Relaxed structures: MnSbTe

Films of MnSbTe with (001) faces were cut to different thicknesses. Each has the bulk's composition, and bare surfaces. Indices refer to the conventional cell of the ordered crystal (P21/c). The in-plane lattice was held at the bulk's, and all atoms relaxed.

The (001) surface of MnSbTe (P21/c), 5.9 Å film, spin-polarized, relaxed in PBEsol (VASP):
12
Lattice="6.5883 0 0 0 6.4548 0 0 0 17.2247" pbc="T T F"
Te 1.145 0.303 6.482
Sb 4.352 1.476 6.872
Te 6.462 3.621 6.892
Sb 3.111 4.957 7.719
Mn 2.059 2.348 7.901
Mn 5.657 5.894 7.885
Mn 3.822 0.561 9.34
Mn 0.831 4.107 9.324
Sb 6.368 1.498 9.505
Te 3.017 2.834 10.333
Sb 5.128 4.978 10.353
Te 1.746 6.152 10.743

The (001) surface of MnSbTe (P21/c), 8.9 Å film, spin-polarized, relaxed in PBEsol (VASP) (doubtful):
18
Lattice="6.5883 0 0 0 6.4548 0 0 0 20.1847" pbc="T T F"
Te 1.412 0.875 6.319
Sb 4.516 2.253 6.33
Mn 5.679 0.073 7.193
Mn 2.26 3.133 7.379
Te 6.442 4.013 7.6
Sb 3.307 5.607 7.704
Sb 6.069 1.032 9.567
Te 2.882 2.283 9.696
Mn 0.559 3.235 9.989
Mn 3.777 0.008 10.196
Te 1.454 5.51 10.488
Sb 4.856 4.259 10.618
Sb 1.029 2.38 12.481
Te 4.483 0.786 12.585
Mn 2.076 6.36 12.805
Mn 5.246 3.3 12.992
Te 2.924 4.103 13.866
Sb 6.409 5.481 13.854

The (001) surface of MnSbTe (P21/c), 11.8 Å film, spin-polarized, relaxed in PBEsol (VASP):
24
Lattice="6.5883 0 0 0 6.4548 0 0 0 23.1446" pbc="T T F"
Te 1.318 0.88 6.482
Sb 4.452 2.209 6.506
Mn 5.601 0.049 7.247
Mn 2.209 3.154 7.398
Te 6.436 4.054 7.623
Sb 3.266 5.567 7.783
Sb 5.969 1.004 9.56
Te 2.828 2.273 9.655
Mn 0.493 3.245 10.025
Mn 3.695 0.002 10.281
Te 1.405 5.553 10.611
Sb 4.805 4.22 10.745
Sb 0.976 2.235 12.4
Te 4.377 0.902 12.534
Mn 2.086 6.452 12.863
Mn 5.288 3.21 13.119
Te 2.953 4.181 13.49
Sb 6.401 5.451 13.585
Sb 2.515 0.888 15.362
Te 5.934 2.401 15.522
Mn 3.572 3.301 15.747
Mn 0.18 6.405 15.897
Sb 1.33 4.246 16.638
Te 4.464 5.575 16.662
